Relaxed surfaces of Bi7Ta3O18 (C2/m)

Miller indices refer to the conventional cell with roughly a = 32.6 Å, b = 7.7 Å, c = 6.7 Å, beta = 93.7°. A slab's termination, or an adsorbate's site, needn't be the most stable one. Unless it was free, the lattice is the bulk crystal's, which may come from another functional.

A (20-1) slab (28 Bi, 72 O and 12 Ta atoms), relaxed in r2SCAN with the first 48 atoms held:
112
Lattice="7.6121 0 0 -3.8061 17.0648 0 0 0 29.5733" pbc="T T F"
Bi 3.806 6.58 11.705
Bi 3.806 13.099 11.803
O -2.255 11.582 11.898
O 2.255 11.582 11.898
O 0 9.993 12.089
O 0 16.354 12.093
O 0 3.258 12.16
O 2.21 4.951 12.247
O 5.402 4.951 12.247
O -2.298 15.77 13.462
O 2.298 15.77 13.462
O 2.275 9.313 13.566
O 5.337 9.313 13.566
O 2.198 2.827 13.715
O 5.414 2.827 13.715
O 0 6.138 13.718
O 0 13.372 13.738
O 3.806 6.517 14.018
O 3.806 13.258 14.359
Bi 0 1.852 14.501
Bi 1.885 5.067 14.486
Bi 5.727 5.067 14.486
Bi 0 8.53 14.616
Bi 0 15.192 14.687
Bi 3.806 1.872 14.886
Bi 3.806 8.534 14.958
Bi -1.921 11.997 15.087
Bi 1.921 11.997 15.087
Bi 3.806 15.213 15.072
O 0 3.807 15.214
O 0 10.548 15.556
O 3.806 3.693 15.835
O 3.806 10.927 15.855
O -1.608 14.238 15.858
O 1.608 14.238 15.858
O -1.531 7.751 16.007
O 1.531 7.751 16.007
O 1.508 1.295 16.111
O 6.104 1.295 16.111
O -1.596 12.113 17.326
O 1.596 12.113 17.326
O 3.806 13.807 17.414
O 3.806 0.711 17.48
O 3.806 7.071 17.484
O 1.552 5.483 17.675
O 6.061 5.483 17.675
Bi 0 3.966 17.77
Bi 0 10.485 17.868
O 0 15.303 7.664
Bi 3.806 0.09 8.5
Bi 0 4.027 8.504
Bi 0 10.531 8.521
Bi -1.823 14.178 8.909
Bi 1.823 14.178 8.909
O 0 5.94 9.031
O 0 12.665 9.097
O 3.806 13.309 9.566
O -1.611 16.389 9.589
O 1.611 16.389 9.589
O 1.52 3.438 9.833
O 6.092 3.438 9.833
O -1.509 10.023 9.755
O 1.509 10.023 9.755
O -1.514 14.259 11.025
O 1.514 14.259 11.025
O 3.806 15.869 11.203
O 3.806 2.806 11.326
Bi 0 6.223 11.335
O 3.806 9.17 11.277
O -1.61 7.674 11.455
O 1.61 7.674 11.455
Ta 1.914 3.026 11.636
Ta 5.698 3.026 11.636
O 1.655 1.084 11.704
O 5.957 1.084 11.704
Ta -1.931 9.627 11.653
Ta 1.931 9.627 11.653
Bi 0 12.631 11.677
Ta -1.937 16.277 11.668
Ta 1.937 16.277 11.668
Ta 1.869 0.788 17.906
Ta 5.744 0.788 17.906
Bi 3.806 4.434 17.896
Ta 1.875 7.438 17.92
Ta 5.737 7.438 17.92
Ta -1.892 14.039 17.937
Ta 1.892 14.039 17.937
O -2.151 15.981 17.87
O 2.151 15.981 17.87
O 2.196 9.391 18.119
O 5.416 9.391 18.119
Bi 3.806 10.841 18.239
O 0 14.259 18.248
O 0 7.895 18.297
O 0 1.196 18.371
O 2.292 2.805 18.549
O 5.321 2.805 18.549
O -2.286 13.627 19.74
O 2.286 13.627 19.74
O 2.297 7.042 19.819
O 5.315 7.042 19.819
O 2.195 0.676 19.984
O 5.417 0.676 19.984
O 0 3.756 20.008
O 3.806 4.399 20.477
O 3.806 11.125 20.542
Bi 1.983 2.887 20.664
Bi 5.629 2.887 20.664
Bi 3.806 6.533 21.052
Bi 3.806 13.038 21.069
Bi 0 16.975 21.073
O 3.806 1.762 21.91

A (20-1) slab (28 Bi, 72 O and 12 Ta atoms), relaxed in r2SCAN with the first 48 atoms held:
112
Lattice="7.6121 0 0 -3.8061 17.0648 0 0 0 29.5733" pbc="T T F"
Bi 3.806 6.58 11.705
Bi 3.806 13.099 11.803
O -2.255 11.582 11.898
O 2.255 11.582 11.898
O 0 9.993 12.089
O 0 16.354 12.093
O 0 3.258 12.16
O 2.21 4.951 12.247
O 5.402 4.951 12.247
O -2.298 15.77 13.462
O 2.298 15.77 13.462
O 2.275 9.313 13.566
O 5.337 9.313 13.566
O 2.198 2.827 13.715
O 5.414 2.827 13.715
O 0 6.138 13.718
O 0 13.372 13.738
O 3.806 6.517 14.018
O 3.806 13.258 14.359
Bi 0 1.852 14.501
Bi 1.885 5.067 14.486
Bi 5.727 5.067 14.486
Bi 0 8.53 14.616
Bi 0 15.192 14.687
Bi 3.806 1.872 14.886
Bi 3.806 8.534 14.958
Bi -1.921 11.997 15.087
Bi 1.921 11.997 15.087
Bi 3.806 15.213 15.072
O 0 3.807 15.214
O 0 10.548 15.556
O 3.806 3.693 15.835
O 3.806 10.927 15.855
O -1.608 14.238 15.858
O 1.608 14.238 15.858
O -1.531 7.751 16.007
O 1.531 7.751 16.007
O 1.508 1.295 16.111
O 6.104 1.295 16.111
O -1.596 12.113 17.326
O 1.596 12.113 17.326
O 3.806 13.807 17.414
O 3.806 0.711 17.48
O 3.806 7.071 17.484
O 1.552 5.483 17.675
O 6.061 5.483 17.675
Bi 0 3.966 17.77
Bi 0 10.485 17.868
O 0 15.621 7.69
O 3.806 15.66 8.226
Bi 3.806 0.391 8.504
Bi 0 10.511 8.537
Bi -2.071 14.462 8.742
Bi 2.071 14.462 8.742
O 0 12.458 9.242
Bi 0 0.892 9.33
O 3.806 13.289 9.589
O -1.627 16.733 9.648
O 1.627 16.733 9.648
O -1.501 9.845 9.764
O 1.501 9.845 9.764
O 1.412 2.589 9.866
O 6.201 2.589 9.866
O -1.614 14.422 10.946
O 1.614 14.422 10.946
O 3.806 16.413 11.049
O 3.806 3.013 11.22
O 3.806 9.124 11.291
Bi 0 6.193 11.547
Bi 0 12.711 11.478
Ta 1.92 2.967 11.623
Ta 5.692 2.967 11.623
O -1.587 7.628 11.586
O 1.587 7.628 11.586
Ta -1.925 9.631 11.645
Ta 1.925 9.631 11.645
Ta -1.876 16.287 11.719
Ta 1.876 16.287 11.719
O 1.809 1.084 12.009
O 5.803 1.084 12.009
O -1.997 15.981 17.564
O 1.997 15.981 17.564
Ta 1.93 0.778 17.855
Ta 5.682 0.778 17.855
Ta 1.881 7.434 17.929
Ta 5.731 7.434 17.929
O 2.219 9.436 17.988
O 5.393 9.436 17.988
Bi 3.806 10.872 18.027
Ta -1.886 14.098 17.95
Ta 1.886 14.098 17.95
Bi 3.806 4.354 18.095
O 0 7.941 18.282
O 0 14.052 18.353
O 0 0.652 18.524
O 2.192 2.643 18.628
O 5.42 2.643 18.628
O -2.395 14.476 19.707
O 2.395 14.476 19.707
O 2.305 7.22 19.81
O 5.307 7.22 19.81
O 2.179 0.332 19.926
O 5.433 0.332 19.926
O 0 3.776 19.984
Bi 3.806 16.173 20.243
O 3.806 4.607 20.331
Bi 1.735 2.603 20.832
Bi 5.877 2.603 20.832
Bi 3.806 6.554 21.037
Bi 0 16.674 21.069
O 0 1.405 21.348
O 3.806 1.444 21.883

A (100) slab (14 Bi, 36 O and 6 Ta atoms), relaxed in r2SCAN with the first 26 atoms held:
56
Lattice="6.6601 0 0 0 7.6121 0 0 0 31.0116" pbc="T T F"
Bi 4.707 1.885 12.135
Bi 4.707 5.727 12.135
Bi 1.51 0 12.178
Bi 1.582 3.806 12.647
O 3.628 0 12.893
O 3.787 3.806 13.349
O 0.92 1.552 13.578
O 0.92 6.061 13.578
O 0.217 3.806 15.015
O 5.258 1.531 15.171
O 5.258 6.081 15.171
Bi 3.688 0 15.448
Ta 0.518 1.903 15.506
Ta 0.518 5.709 15.506
Bi 4.009 3.806 15.564
O 2.439 2.275 15.841
O 2.439 5.337 15.841
O 0.82 0 15.996
O 0.116 2.255 17.434
O 0.116 5.358 17.434
O 3.91 0 17.662
O 4.068 3.806 18.118
Bi 6.115 0 18.365
Bi 6.187 3.806 18.834
Bi 2.99 1.921 18.876
Bi 2.99 5.691 18.876
O 3.241 5.972 7.545
O 0.776 1.542 8.701
O 4.296 2.088 8.7
Bi 5.857 0.08 8.841
O 2.044 3.832 9.113
Bi 6.292 4.047 9.098
Ta 2.711 5.754 9.196
O 0.659 6.028 9.23
Ta 2.573 1.949 9.334
O 2.794 0.042 9.756
O 4.602 5.377 9.863
O 5.68 0.275 10.934
O 6.352 3.58 11.146
O 2.731 2.273 11.236
O 2.616 5.442 11.482
O 5.081 5.976 19.53
O 4.966 1.533 19.776
O 1.345 0.226 19.865
O 2.016 3.531 20.077
O 3.095 6.041 21.149
O 4.903 3.764 21.255
Ta 5.124 1.857 21.678
O 0.378 5.391 21.781
Ta 4.986 5.664 21.815
Bi 1.405 7.371 21.914
O 5.653 7.586 21.899
Bi 1.839 3.726 22.171
O 3.401 1.718 22.312
O 0.261 2.264 22.311
O 4.455 5.447 23.466

A (010) slab (42 Bi, 108 O and 18 Ta atoms), relaxed in r2SCAN with the first 56 atoms held:
168
Lattice="6.6601 0 0 -2.0734 32.2233 0 0 0 24.8105" pbc="T T F"
O 4.351 1.559 11.256
Bi 0.523 1.801 11.256
O 0.227 3.832 11.256
Bi 5.078 5.197 11.256
O 2.874 5.899 11.256
O -0.217 7.565 11.256
Bi 2.651 8.114 11.256
O 2.592 10.668 11.256
Bi 0.473 11.384 11.256
O 4.772 12.377 11.256
O 2.07 13.902 11.256
Bi 4.744 14.457 11.256
Bi -0.157 17.766 11.256
O 2.517 18.322 11.256
O -0.186 19.847 11.256
Bi 4.113 20.839 11.256
O 1.995 21.555 11.256
Bi 1.936 24.109 11.256
O 4.803 24.658 11.256
O 1.713 26.324 11.256
Bi -0.491 27.026 11.256
O 4.36 28.391 11.256
Bi 4.064 30.423 11.256
O 0.235 30.664 11.256
O 4.222 8.391 12.787
O -0.116 9.984 12.808
O -0.213 14.453 12.764
O 4.799 17.771 12.764
O 4.703 22.24 12.808
O 0.365 23.832 12.787
O 1.943 2.315 12.864
O 4.029 3.838 12.852
O 0.558 28.385 12.852
O 2.643 29.908 12.864
O 2.293 16.112 12.952
Bi 3.67 11.426 13.141
Bi 0.917 20.797 13.141
Ta 3.982 1.813 13.161
Bi 1.953 4.685 13.177
Ta -0.518 8.056 13.159
Ta 1.641 14.299 13.157
Ta 2.946 17.924 13.157
Ta -1.555 24.167 13.159
Bi 2.633 27.538 13.177
Ta 0.605 30.411 13.161
O 3.33 0 13.366
O 5.74 6.128 13.511
O 1.402 7.721 13.531
O 1.594 12.274 13.466
O 3.68 13.796 13.454
O 0.907 18.427 13.454
O 2.992 19.95 13.466
O 3.185 24.503 13.531
O -1.153 26.095 13.511
O 5.836 1.659 13.554
O -1.249 30.564 13.554
O 5.745 8.536 7.543
O 1.1 14.395 7.506
O 3.486 17.828 7.506
O -1.158 23.687 7.543
O 3.529 2.427 7.554
O 0.658 3.771 7.61
Bi 4.857 4.387 7.587
Bi 3.399 8.005 7.602
Bi 1.188 24.218 7.602
Bi -0.27 27.836 7.587
O 3.928 28.452 7.61
O 1.058 29.796 7.554
Bi 1.305 1.831 7.703
Bi 0.555 10.712 7.664
O 5.554 12.179 7.734
Bi 5.576 14.215 7.711
Bi -0.989 18.008 7.711
O -0.968 20.044 7.734
Bi 4.032 21.512 7.664
Bi 3.282 30.392 7.703
O 3.166 5.646 7.768
O 1.421 26.577 7.768
O 2.67 9.985 7.879
O 1.917 22.238 7.879
O 3.33 0 8.928
O 5.907 1.402 8.877
O 5.992 5.955 8.917
O 1.479 7.473 8.882
O 3.108 24.751 8.882
O -1.405 26.269 8.917
O -1.32 30.821 8.877
O 1.607 12.183 9.024
O 3.673 13.785 9.014
O 0.914 18.438 9.014
O 2.979 20.04 9.024
Bi 1.609 5.092 9.182
Bi 2.977 27.131 9.182
Ta 4.13 1.733 9.333
Ta -0.4 7.884 9.26
Ta 1.78 14.271 9.262
Ta 2.807 17.952 9.262
Ta 4.987 24.339 9.26
Ta 0.457 30.49 9.333
Bi 3.674 11.418 9.351
Bi 0.912 20.806 9.351
O 2.293 16.112 9.478
O 4.421 3.747 9.579
O 4.22 8.055 9.592
O 0.059 9.872 9.592
O 4.528 22.351 9.592
O 0.367 24.168 9.592
O 0.165 28.476 9.579
O 2.001 2.202 9.675
O -0.253 14.406 9.693
O 4.84 17.817 9.693
O 2.586 30.021 9.675
O 5.572 8.499 15.001
O -0.986 23.725 15.001
O 3.525 2.12 15.067
O 1.366 14.699 15.07
O 3.221 17.525 15.07
O 1.062 30.103 15.067
O 0.762 3.766 15.179
Bi 5.281 4.883 15.226
Bi -0.695 27.34 15.226
O 3.824 28.458 15.179
Bi 0.76 1.613 15.272
O 2.976 5.403 15.271
O 1.611 26.821 15.271
Bi 3.827 30.611 15.272
Bi 2.84 8.133 15.41
O 3.083 10.435 15.433
O 5.359 12.294 15.443
Bi 5.017 14.399 15.362
Bi -0.43 17.824 15.362
O -0.773 19.929 15.443
O 1.504 21.789 15.433
Bi 1.747 24.09 15.41
Bi 0.614 11.048 15.634
Bi 3.973 21.175 15.634
O -0.359 6.257 16.524
O 4.946 25.967 16.524
O 5.691 1.486 16.556
O -1.104 30.738 16.556
O 1.228 8.596 16.697
O 3.547 13.768 16.687
O 1.039 18.456 16.687
O 3.359 23.627 16.697
Ta 5.941 8.164 16.766
Ta -1.354 24.059 16.766
Ta 3.872 1.816 16.874
Ta 1.562 14.404 16.878
Ta 3.024 17.819 16.878
Ta 0.715 30.408 16.874
Bi 1.994 4.48 16.986
Bi 4.01 11.492 17.034
O 1.443 12.433 17.022
O 3.144 19.791 17.022
Bi 0.577 20.731 17.034
Bi 2.592 27.744 16.986
O 1.861 2.313 17.108
O 5.857 10.175 17.147
O -1.27 22.048 17.147
O 2.726 29.911 17.108
O -0.237 14.62 17.18
O 4.824 17.603 17.18
O 4.178 7.982 17.326
O 0.409 24.242 17.326
O 3.33 0 17.392
O 4.037 3.613 17.469
O 2.293 16.112 17.516
O 0.549 28.61 17.469

A (110) slab (28 Bi, 72 O and 12 Ta atoms), relaxed in r2SCAN with the first 51 atoms held:
112
Lattice="6.6601 0 0 -1.0367 16.5551 0 0 0 29.5328" pbc="T T F"
O 1.272 15.913 11.614
O 1.402 8.912 11.694
Bi 5.1 15.678 11.669
O 4.029 4.977 11.926
Bi 1.953 5.877 12.048
O 5.74 7.357 12.04
O 5.396 13.7 12.136
O 1.943 3.498 12.288
Bi 0.545 12.372 12.45
O 2.75 11.689 12.612
Ta 3.982 3.077 12.692
O 5.84 10.067 12.995
O 5.836 3.018 13.111
Bi 2.972 9.533 13.121
O 3.33 1.36 13.309
O 3.68 15.546 13.353
Ta 1.641 16.104 13.526
O 3.032 7.047 13.708
O 1.594 14.062 13.691
Bi 5.15 6.351 13.872
O -0.213 16.344 13.873
O 0.851 5.385 14.101
Bi 3.67 13.312 14.202
O 3.554 3.901 14.451
Bi 0.88 3.361 14.579
O 1.402 9.616 14.675
O -0.116 11.984 14.858
Ta -0.518 10.028 14.959
O 5.74 8.071 15.06
O 4.222 10.439 15.244
Bi 5.78 0.14 15.34
O 2.07 16.154 15.467
Bi 1.953 6.743 15.717
O 4.772 14.67 15.818
O 5.836 3.711 16.045
Bi 0.473 13.704 16.046
O 4.029 5.993 16.228
O 2.592 13.008 16.211
Ta 3.982 3.951 16.393
O 3.33 2.14 16.61
O 1.943 4.509 16.566
O 0.824 0.482 16.808
Bi 2.651 10.522 16.798
O -0.217 9.988 16.924
Ta 2.678 0.423 17.226
O 2.874 8.367 17.307
Bi 5.078 7.683 17.469
O 4.717 0.002 17.631
O 0.227 6.355 17.782
O -0.116 12.698 17.878
Bi 3.67 14.179 17.871
O 0.288 6.741 7.248
O 0.274 9.918 7.438
Ta -0.507 8.268 7.842
O 4.285 8.229 7.868
O 2.232 14.393 8.146
Bi 4.421 14.83 8.145
Bi 1.776 4.868 8.366
O 4.869 12.861 8.539
O 4.105 4.129 8.624
Bi 0.504 11.819 8.6
O 5.804 1.824 8.703
O 3.265 0.432 9.078
Ta 4.067 2.162 9.129
O 2.503 10.989 9.123
O 2.047 2.835 9.191
Bi 2.724 8.854 9.336
O -0.278 15.299 9.372
O -0.098 8.097 9.636
Ta 1.539 15.213 9.726
O 2.642 6.184 9.757
Bi 4.893 5.696 9.952
O 0.202 4.534 10.061
O 3.692 14.894 10.194
O -0.245 10.863 10.344
Bi 3.669 12.346 10.411
O 1.533 13.298 10.505
Bi 0.575 2.518 10.662
O 4.214 9.249 10.757
O 4.417 2.348 10.924
Ta -0.501 9.121 11.344
O 1.62 15.1 17.899
Bi 0.484 4.36 18.209
O 4.299 4.144 18.313
O 4.148 11.043 18.302
Ta -0.63 11.019 18.749
O 2.279 1.183 19.01
O 1.394 10.664 19.198
Bi 6.09 0.828 19.27
O 4.343 6.679 19.409
Bi 1.396 8.213 19.499
O 5.887 9.104 19.547
O 1.961 4.998 19.699
O 5.15 15.372 19.815
O 2.852 13.736 19.974
Ta 4.055 4.703 20.201
O 5.699 11.985 20.304
Bi 0.553 13.747 20.314
O 5.897 4.545 20.561
Bi 2.904 11.328 20.639
O 4.622 0.672 20.814
Ta 2.585 1.266 20.828
O 2.899 9.003 20.875
O 3.386 3.05 20.985
Bi 4.707 7.829 21.15
O 0.497 7.12 21.216
O 0.877 1.579 21.314
Bi 3.602 15.153 21.434
O 1.555 15.9 21.395
Bi 1.118 5.207 21.634
O 3.494 5.826 21.673
O 1.422 12.405 21.71
